Relaxed structures: TiSi2

In TiSi2, one Ti atom in 9 was replaced by Al, Zn or Re. All runs used one cell of 27 atoms, in which the atoms and the lattice relaxed.

TiSi2 (P3212), relaxed in HISS+SOC:
{"group": "P3_212", "cell": {"a": 4.676, "c": 6.501}, "sites": [["Si", "3b", 0.0105, 0.5053, 0.5], ["Si", "3b", 0.1719, 0.3438, "5/6"], ["Ti", "3b", 0.3331, 0.1666, 0.5]]}

Al substituting for Ti in TiSi2 (P3212), 1 in 9, relaxed in r2SCAN:
27
Lattice="4.6949 0 6.5656 -2.3525 4.0886 6.5693 -2.3525 -4.0886 6.5693" pbc="T T T"
Si -1.134 -0.662 4.373
Si 1.142 0.677 4.392
Ti -1.168 2.06 4.368
Si -0.003 -1.243 6.568
Ti 2.351 -0.007 6.57
Si -0.003 1.245 6.568
Ti -1.175 -2.068 8.745
Si -1.149 0.677 8.744
Si 1.127 -0.662 8.763
Si 3.548 0.678 8.761
Ti 1.161 2.06 8.768
Si -1.25 3.424 8.821
Si -1.109 -0.665 10.884
Si -3.608 0.658 10.881
Si 1.14 0.678 10.941
Ti 1.174 -2.031 10.98
Ti -1.184 2.02 10.96
Si 1.199 3.411 10.966
Al -2.356 -0.003 13.137
Ti 2.337 -0.007 13.131
Si 0.043 1.362 13.12
Si 2.303 2.719 13.117
Si 2.292 -2.727 13.151
Si 0.032 -1.369 13.154
Si 1.137 -0.677 15.305
Ti 1.162 2.058 15.292
Si -1.103 0.658 15.394

Al substituting for Ti in TiSi2 (P3212), 1 in 9, relaxed in PBEsol:
27
Lattice="4.675 0 6.552 -2.3425 4.0723 6.5556 -2.3425 -4.0723 6.5556" pbc="T T T"
Si -1.137 -0.665 4.362
Si 1.146 0.68 4.383
Ti -1.164 2.052 4.36
Si -0.003 -1.246 6.554
Ti 2.341 -0.007 6.558
Si -0.003 1.246 6.554
Ti -1.17 -2.061 8.726
Si 1.131 -0.665 8.746
Si -1.152 0.68 8.726
Si 3.527 0.678 8.744
Ti 1.158 2.052 8.749
Si -1.239 3.405 8.806
Si -1.111 -0.667 10.858
Si -3.586 0.662 10.857
Si 1.141 0.678 10.917
Ti -1.179 2.012 10.938
Si 1.187 3.394 10.943
Ti 1.168 -2.022 10.957
Si 2.284 -2.708 13.12
Si 0.031 -1.372 13.123
Al -2.346 -0.002 13.11
Ti 2.327 -0.007 13.103
Si 0.042 1.364 13.096
Si 2.295 2.701 13.094
Si 1.139 -0.678 15.274
Ti 1.157 2.05 15.26
Si -1.106 0.662 15.363

Al substituting for Ti in TiSi2 (P3212), 1 in 9, relaxed in HSE06:
27
Lattice="4.6879 0 6.5454 -2.3497 4.0838 6.5495 -2.3497 -4.0838 6.5495" pbc="T T T"
Si -1.134 -0.66 4.36
Si 1.145 0.679 4.381
Ti -1.164 2.063 4.35
Si -0.004 -1.24 6.548
Ti 2.348 -0.011 6.549
Si -0.004 1.239 6.548
Ti -1.177 -2.068 8.717
Si 1.126 -0.66 8.736
Si -1.152 0.679 8.715
Si 3.536 0.68 8.733
Ti 1.157 2.063 8.746
Si -1.254 3.417 8.804
Si -1.104 -0.666 10.842
Si -3.609 0.66 10.837
Si 1.144 0.68 10.908
Ti -1.18 2.016 10.929
Si 1.192 3.405 10.936
Ti 1.174 -2.026 10.953
Si 2.287 -2.721 13.114
Si 0.029 -1.373 13.115
Al -2.354 -0.005 13.098
Ti 2.332 -0.011 13.092
Si 0.043 1.363 13.077
Si 2.301 2.711 13.076
Ti 1.157 2.058 15.238
Si 1.138 -0.679 15.255
Si -1.098 0.66 15.359

Al substituting for Ti in TiSi2 (P3212), 1 in 9, relaxed in HISS+SOC:
27
Lattice="4.6658 0 6.5113 -2.3373 4.0637 6.5145 -2.3373 -4.0637 6.5145" pbc="T T T"
Si -1.124 -0.654 4.337
Ti -1.156 2.054 4.326
Si 1.138 0.674 4.358
Si -0.003 -1.233 6.513
Ti 2.337 -0.012 6.514
Si -0.003 1.232 6.513
Ti -1.171 -2.058 8.67
Si 1.118 -0.654 8.69
Si -1.144 0.674 8.669
Si 3.519 0.676 8.687
Ti 1.15 2.054 8.701
Si -1.251 3.4 8.758
Si -1.093 -0.663 10.783
Si -3.595 0.655 10.776
Ti 1.17 -2.016 10.896
Si 1.141 0.676 10.852
Ti -1.172 2.005 10.872
Si 1.188 3.389 10.879
Si 2.277 -2.711 13.046
Si 0.032 -1.363 13.047
Al -2.34 -0.005 13.028
Ti 2.323 -0.012 13.024
Si 0.045 1.352 13.007
Si 2.291 2.701 13.006
Si 1.135 -0.675 15.173
Ti 1.153 2.048 15.157
Si -1.086 0.655 15.28

Zn substituting for Ti in TiSi2 (P3212), 1 in 9, relaxed in r2SCAN:
27
Lattice="4.7001 0 6.5643 -2.3503 4.096 6.5645 -2.3503 -4.096 6.5645" pbc="T T T"
Si -1.129 -0.671 4.367
Si 1.143 0.693 4.395
Ti -1.175 2.057 4.359
Si 0 -1.228 6.564
Ti 2.351 -0.008 6.568
Si 0 1.24 6.564
Ti -1.182 -2.068 8.737
Si -1.143 0.693 8.734
Si 1.129 -0.671 8.761
Si 3.554 0.67 8.759
Ti 1.175 2.057 8.77
Si -1.262 3.44 8.825
Si -1.088 -0.656 10.868
Si -3.62 0.652 10.863
Si 1.146 0.67 10.935
Ti 1.176 -2.038 10.977
Ti -1.169 2.028 10.957
Si 1.205 3.419 10.964
Si 2.289 -2.724 13.141
Si 0.044 -1.381 13.144
Zn -2.35 -0.002 13.129
Ti 2.349 -0.008 13.125
Si 0.06 1.372 13.117
Si 2.305 2.715 13.114
Si 1.145 -0.677 15.294
Ti 1.173 2.058 15.281
Si -1.08 0.652 15.395

Zn substituting for Ti in TiSi2 (P3212), 1 in 9, relaxed in PBEsol:
27
Lattice="4.6765 0 6.5503 -2.3372 4.0766 6.5495 -2.3372 -4.0766 6.5495" pbc="T T T"
Ti -1.169 2.047 4.35
Si -1.13 -0.674 4.356
Si 1.146 0.694 4.384
Si 0.001 -1.233 6.55
Si 0.001 1.245 6.55
Ti 2.339 -0.007 6.555
Ti -1.175 -2.06 8.717
Si 1.132 -0.674 8.744
Si -1.144 0.694 8.716
Si 3.531 0.67 8.74
Ti 1.171 2.047 8.75
Si -1.242 3.418 8.804
Si -1.094 -0.659 10.845
Si -3.587 0.656 10.841
Si 1.147 0.67 10.91
Ti -1.161 2.016 10.932
Si 1.195 3.399 10.938
Ti 1.171 -2.028 10.953
Si 2.284 -2.706 13.108
Si 0.041 -1.378 13.111
Zn -2.337 0.003 13.099
Ti 2.339 -0.007 13.095
Si 0.056 1.37 13.091
Si 2.3 2.699 13.088
Ti 1.169 2.049 15.246
Si 1.146 -0.677 15.261
Si -1.086 0.656 15.357

Zn substituting for Ti in TiSi2 (P3212), 1 in 9, relaxed in HSE06:
27
Lattice="4.6952 0 6.544 -2.3492 4.0906 6.5452 -2.3492 -4.0906 6.5452" pbc="T T T"
Ti -1.172 2.059 4.341
Si -1.131 -0.669 4.355
Si 1.145 0.697 4.384
Si -0.001 -1.229 6.545
Ti 2.349 -0.013 6.545
Si -0.001 1.237 6.545
Ti -1.187 -2.067 8.709
Si 1.129 -0.669 8.734
Si -1.147 0.697 8.706
Si 3.541 0.671 8.732
Ti 1.17 2.059 8.748
Si -1.272 3.432 8.808
Si -1.079 -0.659 10.827
Si -3.626 0.657 10.822
Ti 1.175 -2.033 10.95
Si 1.152 0.671 10.901
Ti -1.165 2.024 10.925
Si 1.197 3.413 10.932
Si 2.285 -2.719 13.103
Si 0.04 -1.385 13.106
Zn -2.35 -0.006 13.09
Ti 2.344 -0.013 13.088
Si 0.059 1.372 13.076
Si 2.304 2.706 13.073
Si 1.147 -0.678 15.247
Ti 1.169 2.058 15.229
Si -1.075 0.657 15.357

Zn substituting for Ti in TiSi2 (P3212), 1 in 9, relaxed in HISS+SOC:
27
Lattice="4.6719 0 6.5083 -2.3376 4.0703 6.5095 -2.3376 -4.0703 6.5095" pbc="T T T"
Si -1.122 -0.661 4.332
Ti -1.164 2.051 4.317
Si 1.138 0.693 4.361
Si -0.001 -1.225 6.509
Ti 2.337 -0.015 6.509
Si -0.001 1.229 6.509
Ti -1.182 -2.054 8.662
Si 1.12 -0.661 8.687
Si -1.14 0.693 8.658
Si 3.522 0.667 8.684
Ti 1.162 2.051 8.701
Si -1.271 3.415 8.759
Si -1.069 -0.655 10.768
Si -3.611 0.654 10.762
Si 1.147 0.667 10.843
Ti 1.17 -2.021 10.891
Ti -1.158 2.016 10.866
Si 1.193 3.398 10.872
Si 2.273 -2.708 13.032
Si 0.04 -1.379 13.036
Zn -2.339 -0.011 13.019
Ti 2.332 -0.015 13.018
Si 0.059 1.362 13.004
Si 2.292 2.692 13
Ti 1.162 2.049 15.145
Si 1.14 -0.672 15.164
Si -1.066 0.654 15.275

Re substituting for Ti in TiSi2 (P3212), 1 in 9, relaxed in r2SCAN:
27
Lattice="4.6798 0 6.5229 -2.3367 4.0629 6.5206 -2.3367 -4.0629 6.5206" pbc="T T T"
Si -1.13 -0.669 4.337
Si 1.126 0.666 4.337
Ti -1.18 2.018 4.346
Si 0.002 -1.348 6.521
Ti -2.321 0.002 6.525
Ti 2.325 0.002 6.517
Si 0.002 1.349 6.521
Ti -1.187 -2.013 8.696
Si 1.135 -0.669 8.706
Si 3.557 0.633 8.696
Si -1.122 0.666 8.706
Ti 1.185 2.018 8.696
Si -1.228 3.424 8.677
Ti 1.165 -2.037 10.874
Si -1.104 -0.639 10.887
Si 1.127 0.633 10.87
Si -3.559 0.653 10.881
Ti -1.146 2.05 10.867
Si 1.225 3.416 10.86
Si 2.335 -2.735 13.046
Si 0.008 -1.327 13.047
Re -2.335 0.001 13.042
Si 0.013 1.328 13.041
Si 2.339 2.735 13.039
Si 1.123 -0.647 15.226
Si -1.11 0.653 15.202
Ti 1.182 2.025 15.212

Re substituting for Ti in TiSi2 (P3212), 1 in 9, relaxed in PBEsol:
27
Lattice="4.6618 0 6.5079 -2.3282 4.0455 6.5059 -2.3282 -4.0455 6.5059" pbc="T T T"
Si -1.134 -0.668 4.328
Si 1.131 0.667 4.327
Ti -1.174 2.011 4.338
Si 0.002 -1.343 6.507
Ti -2.313 0.001 6.51
Ti 2.316 0.001 6.503
Si 0.002 1.344 6.507
Ti -1.18 -2.007 8.676
Si 1.138 -0.668 8.685
Si 3.535 0.639 8.677
Si -1.127 0.667 8.686
Ti 1.178 2.011 8.675
Si -1.22 3.402 8.661
Ti 1.161 -2.028 10.848
Si 1.131 0.639 10.844
Ti -1.144 2.039 10.843
Si 1.21 3.394 10.836
Si -1.105 -0.643 10.858
Si -3.542 0.655 10.854
Si 2.324 -2.716 13.015
Si 0.01 -1.329 13.017
Re -2.326 0.001 13.012
Si 0.014 1.329 13.012
Si 2.327 2.717 13.01
Si 1.127 -0.651 15.191
Si -1.111 0.655 15.171
Ti 1.176 2.018 15.179

Re substituting for Ti in TiSi2 (P3212), 1 in 9, relaxed in HSE06:
27
Lattice="4.6722 0 6.5014 -2.3328 4.0555 6.499 -2.3328 -4.0555 6.499" pbc="T T T"
Si -1.13 -0.67 4.322
Si 1.125 0.667 4.322
Ti -1.182 2.011 4.332
Si 0.002 -1.352 6.5
Ti -2.315 0.003 6.504
Ti 2.319 0.003 6.495
Si 0.002 1.354 6.5
Si -1.228 3.417 8.647
Ti -1.186 -2.009 8.667
Si 1.134 -0.67 8.677
Si 3.55 0.631 8.666
Si -1.121 0.667 8.677
Ti 1.187 2.011 8.667
Ti 1.162 -2.034 10.839
Si 1.126 0.631 10.835
Si -3.556 0.652 10.846
Ti -1.142 2.047 10.832
Si 1.221 3.41 10.823
Si -1.101 -0.639 10.852
Si 2.329 -2.728 13.002
Si 0.01 -1.326 13.004
Re -2.331 0.003 12.999
Si 0.015 1.328 12.998
Si 2.334 2.729 12.996
Si 1.123 -0.646 15.177
Si -1.106 0.652 15.152
Ti 1.182 2.021 15.161

Re substituting for Ti in TiSi2 (P3212), 1 in 9, relaxed in HISS+SOC:
27
Lattice="4.6497 0 6.4677 -2.3215 4.0354 6.4653 -2.3215 -4.0354 6.4653" pbc="T T T"
Si -1.122 -0.666 4.3
Si 1.117 0.662 4.3
Ti -1.178 2.001 4.31
Si 0.002 -1.342 6.466
Ti -2.303 0.004 6.471
Ti 2.308 0.004 6.461
Si 0.002 1.345 6.466
Ti -1.181 -1.999 8.62
Si 1.127 -0.666 8.632
Si 3.535 0.626 8.62
Si -1.113 0.662 8.632
Ti 1.182 2.001 8.622
Si -1.224 3.4 8.603
Ti 1.156 -2.024 10.784
Si -1.093 -0.635 10.794
Si -3.541 0.648 10.788
Si 1.119 0.626 10.78
Ti -1.136 2.036 10.777
Si 1.217 3.396 10.767
Si 2.317 -2.716 12.934
Si 0.011 -1.318 12.937
Re -2.319 0.003 12.931
Si 0.015 1.32 12.931
Si 2.322 2.718 12.928
Si 1.116 -0.64 15.098
Si -1.097 0.648 15.075
Ti 1.177 2.011 15.081
